Relaxed structures from a DFT study of a free-standing (101) film of 5 cation layers cut from tetragonal (P42/nmc) ZrO2; indexed on a 3.6 × 3.6 × 5.2 Å cell, with 1 × (3 O replaced by 2 N) on each face per 45 Å² cell

They can include metastable forms, forms that only their symmetry keeps from distorting, and reference structures, such as a clean host or a free molecule. Many lattices were held, and may come from another functional. Learned potentials proposed many of the starting structures, and made any amorphous part.

A film (4 N, 34 O and 20 Zr atoms), relaxed in r2SCAN+rVV10:
58
Lattice="7.1895 0 0 3.5947 6.3247 0 0 0 27.5" pbc="T T F"
O 7.299 0.352 6.984
O 3.608 1.198 7.118
O 9.154 3.487 7.175
O 5.295 3.613 7.204
Zr 3.584 4.697 7.733
Zr 1.758 1.413 7.815
Zr 5.475 1.372 7.868
Zr 7.237 4.422 7.998
O 7.218 2.442 8.459
N 8.875 5.71 8.508
O 5.595 5.792 8.623
O 3.715 4.24 9.689
O 1.923 1.743 9.928
N 5.276 1.655 9.977
O 7.176 4.383 10.02
Zr 8.922 5.754 10.576
Zr 7.098 2.393 10.733
Zr 5.419 5.614 10.717
Zr 3.598 2.515 10.91
O 7.231 0.212 11.091
O 3.537 0.23 11.417
O 9.13 3.859 11.637
O 5.344 3.779 11.699
O 7.257 2.301 12.788
O 3.57 2.346 12.948
O 5.346 5.956 13.191
O 9.026 5.986 13.159
Zr 8.991 3.668 13.647
Zr 3.612 0.429 13.754
Zr 5.37 3.704 13.789
Zr 7.183 0.499 13.883
O 7.216 4.519 14.296
O 3.562 4.483 14.428
O 5.425 1.806 14.612
O 1.724 1.841 14.726
O 3.637 0.355 15.841
O 7.064 0.304 15.895
O 5.451 3.94 16.094
O 8.947 3.949 16.374
Zr 5.384 1.629 16.654
Zr 1.885 1.753 16.786
Zr 3.656 4.72 16.849
Zr 7.166 4.842 16.853
N 3.698 2.522 17.534
O 5.379 6.074 17.509
O 7.075 2.468 17.572
O 8.908 6.19 17.835
O 6.961 4.716 18.921
O 3.745 4.768 18.95
O 1.757 1.683 19.02
Zr 5.358 6.08 19.541
Zr 3.47 2.764 19.706
Zr 7.268 2.764 19.754
Zr 8.956 5.769 19.841
O 3.651 0.58 20.324
O 7.064 0.601 20.341
O 5.363 3.021 20.391
N 8.947 3.809 20.516

A film (4 N, 34 O and 20 Zr atoms), relaxed in r2SCAN+rVV10:
58
Lattice="7.1895 0 0 3.5947 6.3247 0 0 0 27.5" pbc="T T F"
O 7.091 0.339 6.991
O 3.608 1.199 7.113
O 5.249 3.473 7.187
O 9.099 3.612 7.206
Zr 3.626 4.685 7.736
Zr 5.451 1.403 7.835
Zr 1.741 1.363 7.858
Zr 7.16 4.407 8.005
O 7.19 2.426 8.467
N 5.525 5.702 8.495
O 8.788 5.787 8.641
O 3.502 4.237 9.691
N 1.963 1.639 9.96
O 5.296 1.75 9.955
O 7.187 4.367 10.032
Zr 5.479 5.737 10.559
Zr 7.346 2.376 10.729
Zr 8.991 5.61 10.734
Zr 3.615 2.511 10.928
O 7.19 0.213 11.077
O 3.669 0.211 11.427
O 9.029 3.752 11.662
O 5.187 3.903 11.711
O 7.162 2.309 12.784
O 3.485 2.31 12.962
O 9.102 5.923 13.1
O 5.394 6.013 13.287
Zr 3.704 0.399 13.739
Zr 9.033 3.639 13.747
Zr 5.423 3.72 13.716
Zr 7.221 0.511 13.901
O 7.254 4.534 14.283
O 3.602 4.45 14.448
O 5.39 1.789 14.578
O 1.588 1.885 14.79
O 3.613 0.38 15.829
O 6.99 0.27 15.899
O 5.496 3.917 16.103
O 8.964 3.978 16.359
Zr 5.389 1.642 16.634
Zr 1.888 1.766 16.826
Zr 3.708 4.7 16.83
Zr 7.189 4.874 16.859
N 3.699 2.534 17.537
O 5.369 6.079 17.499
O 7.088 2.452 17.584
O 8.837 6.226 17.854
O 6.938 4.713 18.918
O 3.734 4.78 18.941
O 1.763 1.679 19.031
Zr 5.349 6.074 19.543
Zr 3.465 2.776 19.712
Zr 7.259 2.763 19.755
Zr 8.942 5.782 19.842
O 3.64 0.579 20.34
O 7.054 0.608 20.341
O 5.355 3.035 20.401
N 8.937 3.814 20.509
